Relaxed point defects in MgGaAlO4 (Imma)

Each is one defect in a periodic cell, named by the atoms that it adds and removes. Nearby atoms may have rearranged, and its site needn't be the most stable one. Unless it was free, the lattice is the bulk crystal's, which may come from another functional.

One interstitial He atom (Al12Ga12HeMg12O48), relaxed in r2SCAN with the lattice free:
85
Lattice="5.7677 0 -8.2318 -2.8931 -8.7664 -4.1223 -11.5723 -17.5327 -16.4893" pbc="T T T"
O -10.237 -24.842 -24.882
O -7.093 -21.922 -24.572
Al -10.122 -21.922 -22.676
O -5.782 -20.634 -22.733
O -5.784 -17.371 -22.735
O -8.677 -20.634 -22.61
Mg -5.782 -19.001 -21.639
O -10.012 -21.922 -20.763
O -4.219 -16.079 -20.746
Ga -8.685 -20.456 -20.62
Ga -8.676 -17.54 -20.618
O -13.115 -24.848 -20.476
O -7.347 -18.999 -20.475
Mg -11.562 -21.922 -19.581
Mg -5.784 -16.077 -19.582
O -8.674 -20.288 -18.627
Al -10.113 -19.001 -18.556
Al -7.228 -18.998 -18.556
O -8.671 -17.714 -18.625
O -2.889 -14.444 -18.611
O -11.553 -20.288 -18.484
O -5.782 -17.707 -18.485
O -5.784 -14.444 -18.488
Al -4.336 -13.156 -18.549
Mg -8.67 -16.08 -17.531
O -10.218 -18.999 -16.638
O -4.473 -13.156 -16.648
O -1.343 -13.156 -16.649
Ga -11.541 -20.456 -16.491
Ga -11.551 -17.54 -16.494
Ga -5.792 -14.623 -16.498
O -7.115 -16.08 -16.351
O -4.453 -16.079 -16.353
O -1.329 -10.236 -16.338
Mg -8.664 -18.998 -15.458
Mg -2.945 -13.156 -15.495
O -5.781 -14.79 -14.505
O 0.027 -11.506 -14.48
O 0.002 -8.941 -14.491
O -8.663 -17.365 -14.363
Al -10.105 -16.08 -14.433
Al -7.22 -16.077 -14.433
O -8.66 -14.79 -14.362
O -2.914 -11.506 -14.373
Al -1.443 -10.227 -14.427
Mg -5.772 -13.156 -13.408
Mg 0.005 -7.311 -13.394
O -7.325 -16.08 -12.516
O -4.219 -10.231 -12.513
O -1.558 -10.236 -12.516
Ga -8.648 -14.623 -12.368
Ga -2.888 -11.693 -12.37
Ga -2.89 -8.772 -12.373
O -7.322 -13.156 -12.226
O -4.212 -13.156 -12.232
O 1.564 -7.309 -12.216
Mg 0.002 -10.235 -11.337
O -2.889 -11.867 -10.377
O -2.885 -8.598 -10.381
O 2.92 -6.039 -10.358
Al -7.212 -13.156 -10.313
Al -1.442 -7.314 -10.311
Al 1.45 -7.319 -10.304
O -0.021 -6.039 -10.251
He 1.45 -4.39 -10.304
O -5.766 -11.867 -10.245
O 0.004 -8.605 -10.241
Mg -2.883 -10.232 -9.286
Mg 2.951 -4.39 -9.237
O -1.326 -7.315 -8.39
O 4.46 -1.467 -8.379
Ga -5.766 -11.693 -8.252
Ga -5.765 -8.772 -8.249
Ga 0.005 -5.853 -8.247
O -4.435 -10.231 -8.109
O 1.35 -4.39 -8.082
Mg -2.878 -7.314 -7.213
O 0.004 -5.678 -6.255
Al -4.319 -10.232 -6.188
Al -1.434 -4.39 -6.189
O -2.876 -8.948 -6.119
O -2.873 -5.678 -6.122
O -1.55 -4.39 -4.267
Ga -2.873 -5.853 -4.13
O 1.564 -1.466 -3.984
